Relaxed surfaces of CdSbCs (P4/nmm)

Miller indices refer to the conventional cell with roughly a = 4.9 Å, c = 9.1 Å. A slab's termination, or an adsorbate's site, needn't be the most stable one. Unless it was free, the lattice is the bulk crystal's, which may come from another functional.

A (001) slab (4 Cd, 4 Cs and 4 Sb atoms), relaxed in r2SCAN:
12
Lattice="4.9696 0 0 0 4.9696 0 0 0 31.6513" pbc="T T F"
Cs 3.727 3.727 8.21
Sb 1.242 1.242 9.653
Cd 3.727 1.242 11.317
Cd 1.242 3.727 11.317
Sb 3.727 3.727 12.979
Cs 1.242 1.242 14.437
Cs 3.727 3.727 17.215
Sb 1.242 1.242 18.672
Cd 3.727 1.242 20.334
Cd 1.242 3.727 20.334
Sb 3.727 3.727 21.999
Cs 1.242 1.242 23.442
